Relaxed crystal structures

La4PtTe3 (Cmmm), relaxed in r2SCAN:
{"group": "Cmmm", "cell": {"a": 9.258, "b": 12.991, "c": 4.403}, "sites": [["La", "4g", 0.2854, 0, 0], ["La", "4j", 0, 0.2566, 0.5], ["Pt", "2c", 0.5, 0, 0.5], ["Te", "2d", 0, 0, 0.5], ["Te", "4e", 0.25, 0.25, 0]]}
